Relaxed crystal structures

TiO2 (C2/m), relaxed in r2SCAN+U:
{"group": "C2/m", "cell": {"a": 12.213, "b": 3.744, "c": 6.562, "beta": 107.01}, "sites": [["Ti", "4i", 0.1946, 0, 0.2827], ["Ti", "4i", 0.1007, 0, 0.709], ["O", "4i", 0.1327, 0, 0.0036], ["O", "4i", 0.2637, 0, 0.6529], ["O", "4i", 0.0585, 0, 0.3716], ["O", "4i", 0.3611, 0, 0.2938]]}

Ti4O5 (I4/m), relaxed in r2SCAN+U:
{"group": "I4/m", "cell": {"a": 6.704, "c": 4.228}, "sites": [["Ti", "8h", 0.3945, 0.2148, 0], ["O", "8h", 0.313, 0.91, 0], ["O", "2b", 0, 0, 0.5]]}

Ti3O5 (C2/m), relaxed in r2SCAN+U:
{"group": "C2/m", "cell": {"a": 9.935, "b": 3.831, "c": 9.412, "beta": 91.15}, "sites": [["Ti", "4i", 0.1304, 0, 0.0435], ["Ti", "4i", 0.7758, 0, 0.2626], ["Ti", "4i", 0.0595, 0, 0.3665], ["O", "4i", 0.6783, 0, 0.0585], ["O", "4i", 0.2337, 0, 0.2453], ["O", "4i", 0.592, 0, 0.3473], ["O", "4i", 0.9562, 0, 0.1578], ["O", "4i", 0.8759, 0, 0.4357]]}

Ti6O11 (Amm2), relaxed in r2SCAN+U:
{"group": "Amm2", "cell": {"a": 8.781, "b": 3.813, "c": 12.233}, "sites": [["Ti", "4c", 0.204, 0, 0.15], ["Ti", "4c", 0.2039, 0, 0.8472], ["Ti", "2b", 0.5, 0, 0.9831], ["Ti", "2b", 0.5, 0, 0.6782], ["O", "2a", 0, 0, 0.1276], ["O", "2a", 0, 0, 0.8589], ["O", "4c", 0.2746, 0, 0.9916], ["O", "4c", 0.2646, 0, 0.6826], ["O", "4c", 0.2265, 0, 0.3141], ["O", "2b", 0.5, 0, 0.5166], ["O", "2b", 0.5, 0, 0.1539], ["O", "2b", 0.5, 0, 0.8355]]}

Ti5O9 (P4/m), relaxed in r2SCAN+U:
{"group": "P4/m", "cell": {"a": 6.665, "c": 3.827}, "sites": [["Ti", "1a", 0, 0, 0], ["Ti", "4k", 0.134, 0.3381, 0.5], ["O", "1b", 0, 0, 0.5], ["O", "4j", 0.1083, 0.2709, 0], ["O", "4k", 0.1735, 0.6119, 0.5]]}

Ti6O11 (Imm2), relaxed in r2SCAN+U:
{"group": "Imm2", "cell": {"a": 3.795, "b": 8.547, "c": 12.678}, "sites": [["Ti", "4d", 0, 0.2924, 0.991], ["Ti", "4d", 0, 0.2525, 0.6881], ["Ti", "2a", 0, 0, 0.8341], ["Ti", "2b", 0, 0.5, 0.5275], ["O", "2a", 0, 0, 0.0031], ["O", "2b", 0, 0.5, 0.367], ["O", "4d", 0, 0.2649, 0.5151], ["O", "4d", 0, 0.2596, 0.1467], ["O", "2b", 0, 0.5, 0.6717], ["O", "2b", 0, 0.5, 0.9789], ["O", "4d", 0, 0.2335, 0.8484], ["O", "2a", 0, 0, 0.6937]]}

Ti6O11 (Pm), relaxed in r2SCAN+U:
{"group": "Pm", "cell": {"a": 6.558, "b": 3.821, "c": 8.472, "beta": 107.52}, "sites": [["Ti", "1a", 0, 0, 0], ["Ti", "1a", 0.005, 0, 0.5737], ["Ti", "1a", 0.416, 0, 0.8431], ["Ti", "1a", 0.4237, 0, 0.4156], ["Ti", "1b", 0.0051, 0.5, 0.2796], ["Ti", "1b", 0.4304, 0.5, 0.1319], ["O", "1a", 0.0568, 0, 0.2773], ["O", "1a", 0.0771, 0, 0.7971], ["O", "1a", 0.3329, 0, 0.602], ["O", "1a", 0.3783, 0, 0.1292], ["O", "1a", 0.7082, 0, 0.498], ["O", "1a", 0.7276, 0, 0.9176], ["O", "1b", 0.0207, 0.5, 0.5129], ["O", "1b", 0.0696, 0.5, 0.0556], ["O", "1b", 0.3619, 0.5, 0.3522], ["O", "1b", 0.4036, 0.5, 0.9004], ["O", "1b", 0.7153, 0.5, 0.2062]]}

Ti6O11 (C2/m), relaxed in r2SCAN+U:
{"group": "C2/m", "cell": {"a": 12.338, "b": 3.783, "c": 9.606, "beta": 113.84}, "sites": [["Ti", "4i", 0.2242, 0, 0.2151], ["Ti", "4i", 0.9161, 0, 0.1928], ["Ti", "4i", 0.1475, 0, 0.4974], ["O", "4i", 0.1346, 0, 0.0078], ["O", "4i", 0.0822, 0, 0.271], ["O", "4i", 0.7704, 0, 0.2568], ["O", "4i", 0.3893, 0, 0.2177], ["O", "4i", 0.3079, 0, 0.4647], ["O", "2c", 0, 0, 0.5]]}

Ti7O9 (C2/m), relaxed in r2SCAN+U:
{"group": "C2/m", "cell": {"a": 12.753, "b": 4.241, "c": 6.763, "beta": 107.46}, "sites": [["Ti", "2a", 0, 0, 0], ["Ti", "4i", 0.5685, 0, 0.3344], ["Ti", "4i", 0.669, 0, 0.0033], ["Ti", "4i", 0.8707, 0, 0.346], ["O", "2b", 0, 0.5, 0], ["O", "4i", 0.0425, 0, 0.3348], ["O", "4i", 0.1605, 0, 0.9766], ["O", "4i", 0.3991, 0, 0.3321], ["O", "4i", 0.7182, 0, 0.3194]]}

Ti8O11 (Cm), relaxed in r2SCAN+U:
{"group": "Cm", "cell": {"a": 15.703, "b": 4.132, "c": 6.722, "beta": 106.89}, "sites": [["Ti", "2a", 0.0968, 0, 0.469], ["Ti", "2a", 0.6081, 0, 0.1373], ["Ti", "2a", 0.1732, 0, 0.9045], ["Ti", "2a", 0.273, 0, 0.4105], ["Ti", "2a", 0.8258, 0, 0.1013], ["Ti", "2a", 0.3613, 0, 0.8323], ["Ti", "2a", 0.924, 0, 0.6088], ["Ti", "2a", 0.4535, 0, 0.2877], ["O", "2a", 0.4884, 0, 0.0178], ["O", "2a", 0.0534, 0, 0.7237], ["O", "2a", 0.5939, 0, 0.4313], ["O", "2a", 0.1424, 0, 0.195], ["O", "2a", 0.6914, 0, 0.9597], ["O", "2a", 0.2278, 0, 0.6521], ["O", "2a", 0.7973, 0, 0.3823], ["O", "2a", 0.3093, 0, 0.1106], ["O", "2a", 0.8656, 0, 0.8469], ["O", "2a", 0.4095, 0, 0.5654], ["O", "2a", 0.9571, 0, 0.3165]]}

Ti9O11 (P1), relaxed in r2SCAN+U:
{"group": "P1", "cell": {"a": 4.241, "b": 6.837, "c": 8.129, "alpha": 74.6, "beta": 75.28, "gamma": 89.82}, "sites": [["Ti", "1a", 0, 0, 0], ["Ti", "1a", 0.0784, 0.4374, 0.8342], ["Ti", "1a", 0.2399, 0.2969, 0.5152], ["Ti", "1a", 0.3574, 0.7939, 0.3079], ["Ti", "1a", 0.4395, 0.2629, 0.1034], ["Ti", "1a", 0.5514, 0.7489, 0.8955], ["Ti", "1a", 0.7046, 0.6176, 0.5655], ["Ti", "1a", 0.7919, 0.0443, 0.4083], ["Ti", "1a", 0.9068, 0.5218, 0.1995], ["O", "1a", 0.032, 0.7034, 0.9376], ["O", "1a", 0.1225, 0.1752, 0.7517], ["O", "1a", 0.2141, 0.5952, 0.5508], ["O", "1a", 0.3096, 0.0773, 0.3724], ["O", "1a", 0.4069, 0.5401, 0.1977], ["O", "1a", 0.4785, 0.9618, 0.0453], ["O", "1a", 0.573, 0.4629, 0.846], ["O", "1a", 0.6695, 0.872, 0.6566], ["O", "1a", 0.7652, 0.3465, 0.4659], ["O", "1a", 0.8688, 0.7875, 0.2798], ["O", "1a", 0.9294, 0.2579, 0.1248]]}

Ti8O11 (C2/m), relaxed in r2SCAN+U:
{"group": "C2/m", "cell": {"a": 15.425, "b": 4.214, "c": 6.578, "beta": 104.71}, "sites": [["Ti", "4i", 0.0402, 0, 0.7621], ["Ti", "4i", 0.6802, 0, 0.9251], ["Ti", "4i", 0.4082, 0, 0.5851], ["Ti", "4i", 0.772, 0, 0.3733], ["O", "2a", 0, 0, 0], ["O", "4i", 0.6451, 0, 0.185], ["O", "4i", 0.5486, 0, 0.7118], ["O", "4i", 0.1812, 0, 0.905], ["O", "4i", 0.9139, 0, 0.5298], ["O", "4i", 0.285, 0, 0.3588]]}

Ti2O3 (C2/m), relaxed in r2SCAN+U:
{"group": "C2/m", "cell": {"a": 12.622, "b": 4.07, "c": 9.601, "beta": 114.6}, "sites": [["Ti", "4i", 0.1445, 0, 0.0002], ["Ti", "4i", 0.7253, 0, 0.2342], ["Ti", "4i", 0.4283, 0, 0.2531], ["Ti", "4i", 0.6582, 0, 0.5044], ["O", "2a", 0, 0, 0], ["O", "2d", 0, 0.5, 0.5], ["O", "4i", 0.5867, 0, 0.2749], ["O", "4i", 0.6718, 0, -0.0082], ["O", "4i", 0.2558, 0, 0.2454], ["O", "4i", 0.886, 0, 0.2247], ["O", "4i", 0.1874, 0, 0.5274]]}

Ti8O11 (P1), relaxed in r2SCAN+U:
{"group": "P1", "cell": {"a": 5.237, "b": 6.666, "c": 6.684, "alpha": 107.71, "beta": 82.04, "gamma": 74.42}, "sites": [["Ti", "1a", 0.189, 0.26, 0.347], ["Ti", "1a", 0.3605, 0.5611, 0.7376], ["Ti", "1a", 0.4543, 0.1681, 0.9035], ["Ti", "1a", 0.5629, 0.7998, 0.1037], ["Ti", "1a", 0.6442, 0.4461, 0.2693], ["Ti", "1a", 0.8009, 0.0449, 0.4143], ["Ti", "1a", 0.8483, 0.713, 0.6141], ["Ti", "1a", 0.9399, 0.3299, 0.8271], ["O", "1a", 0.0591, 0.2982, 0.0868], ["O", "1a", 0.162, 0.9496, 0.2706], ["O", "1a", 0.2514, 0.5657, 0.4564], ["O", "1a", 0.3404, 0.2385, 0.6236], ["O", "1a", 0.4584, 0.8346, 0.827], ["O", "1a", 0.5213, 0.4802, 0.9868], ["O", "1a", 0.5976, 0.1276, 0.1837], ["O", "1a", 0.7066, 0.7547, 0.3566], ["O", "1a", 0.7882, 0.3878, 0.5493], ["O", "1a", 0.8395, 0.0385, 0.7101], ["O", "1a", 0.9546, 0.6485, 0.8719]]}

Ti8O11 (C2/m), relaxed in r2SCAN+U:
{"group": "C2/m", "cell": {"a": 12.47, "b": 3.131, "c": 12.418, "beta": 119.03}, "sites": [["Ti", "4i", 0.6228, 0, 0.4188], ["Ti", "4i", 0.7295, 0, 0.6878], ["Ti", "4i", 0.8375, 0, 0.9541], ["Ti", "4i", 0.9171, 0, 0.2124], ["O", "2a", 0, 0, 0], ["O", "4i", 0.1069, 0, 0.3023], ["O", "4i", 0.1939, 0, 0.553], ["O", "4i", 0.2664, 0, 0.8169], ["O", "4i", 0.3478, 0, 0.0759], ["O", "4i", 0.4443, 0, 0.3419]]}

Ti7O10 (Cm), relaxed in r2SCAN+U:
{"group": "Cm", "cell": {"a": 14.97, "b": 4.197, "c": 5.919, "beta": 103.43}, "sites": [["Ti", "2a", 0, 0, 0], ["Ti", "2a", 0.0088, 0, 0.5004], ["Ti", "2a", 0.1975, 0, 0.1293], ["Ti", "2a", 0.2165, 0, 0.6401], ["Ti", "2a", 0.4064, 0, 0.1938], ["Ti", "2a", 0.6055, 0, 0.816], ["Ti", "2a", 0.8036, 0, 0.4407], ["O", "2a", 0.1059, 0, 0.8101], ["O", "2a", 0.1072, 0, 0.3252], ["O", "2a", 0.2956, 0, 0.9459], ["O", "2a", 0.3045, 0, 0.4134], ["O", "2a", 0.5039, 0, 0.9974], ["O", "2a", 0.5054, 0, 0.4942], ["O", "2a", 0.7035, 0, 0.1376], ["O", "2a", 0.7062, 0, 0.6372], ["O", "2a", 0.9042, 0, 0.2163], ["O", "2a", 0.9135, 0, 0.6815]]}

Ti7O9 (C2/m), relaxed in r2SCAN:
{"group": "C2/m", "cell": {"a": 12.583, "b": 4.135, "c": 6.616, "beta": 109}, "sites": [["Ti", "2a", 0, 0, 0], ["Ti", "4i", 0.5742, 0, 0.3374], ["Ti", "4i", 0.6753, 0, 0.0143], ["Ti", "4i", 0.87, 0, 0.3309], ["O", "2b", 0, 0.5, 0], ["O", "4i", 0.0479, 0, 0.3333], ["O", "4i", 0.1627, 0, 1.0007], ["O", "4i", 0.3974, 0, 0.3321], ["O", "4i", 0.7221, 0, 0.3401]]}
